La3CuSn3 (Imm2)

This crystal was derived from La3CuSi3 (Imm2; itself a constructed crystal) by replacing Si by Sn.

How was it computed?
Our DFT code relaxed the cell in r2SCAN, with our DFT code's soft PAW datasets, plane waves to 500 eV, Gaussian smearing of 0.1 eV. A copy was also relaxed with the hybrid HSEsol (our DFT code), PBEsol (our DFT code) and the machine-learned potential PET-OMat-S.

Computing times, on virtual CPUs of a shared AMD EPYC server
Method | k-points | One run
r2SCAN (our DFT code) | 9×9×9 | 3.6 min on 1 CPU
PBEsol (our DFT code) | 9×9×9 | 2.3 min on 1 CPU
rMS-RPBEl (VASP) | 9×9×9 | not given
HSEsol (our DFT code) | 7×7×7 | 87 s on 8 CPUs
PET-OMat-S | n/a | under 1 s on 1 CPU
One run is the wall time to compute the 7-atom cell from scratch, at fixed geometry with those k-points, plus any analysis of its bands, orbitals and charges, which differs between methods.

HSEsol tends to make a metal's bands too wide and its moments too large, so a GGA is often nearer to measurement. HSEsol is HSE06's screened hybrid on PBEsol in place of PBE. The density of states is a broadened average over interpolated bands, and can be 20% or more from the value at the Fermi level itself.

Where are the atoms?
{"space_group": "Imm2 (No. 44)", "abc_angstrom": [4.502, 4.666, 19.681], "angles": [90, 90, 90], "sites": [["Sn", "2a", 0, 0, 0.4685], ["Sn", "2a", 0, 0, 0.1769], ["Sn", "2b", 0.5, 0, 0.3702], ["Cu", "2b", 0.5, 0, 0.243], ["La", "2a", 0, 0, 0.9992], ["La", "2a", 0, 0, 0.6379], ["La", "2b", 0, 0.5, 0.3146]]}

What does the calculation predict?
Property | r2SCAN | HSEsol | PBEsol | PET-OMat-S
Formation energy (eV/atom) | −0.764 | n/a | −0.690 | −0.681
Volume per atom (Å³) | 29.53 | 28.52 | 28.31 | 29.50
Bulk modulus (GPa) | n/a | n/a | 63 | 55
Density of states at E_F (states/eV per atom) | 0.81 | 0.70 | 0.90 | n/a
Shear modulus (GPa) | n/a | n/a | 30 | 24
Debye temperature from elasticity (K) | n/a | n/a | 226 | 204

It has no band gap in r2SCAN, and the states at the Fermi level are mainly La d. It has none in HSEsol either.

What is known of its stability?
At 0 K, r2SCAN finds no imaginary vibration at the zone centre.